Relaxed crystal structures

YbBe2As2 (P-3m1), relaxed in r2SCAN:
{"group": "P-3m1", "cell": {"a": 3.868, "c": 6.641}, "sites": [["Yb", "1a", 0, 0, 0], ["As", "2d", "1/3", "2/3", 0.2778], ["Be", "2d", "1/3", "2/3", 0.6291]]}

YbBe2N2 (P-3m1), relaxed in r2SCAN:
{"group": "P-3m1", "cell": {"a": 3.079, "c": 5.529}, "sites": [["Yb", "1a", 0, 0, 0], ["N", "2d", "1/3", "2/3", 0.3001], ["Be", "2d", "1/3", "2/3", 0.6152]]}
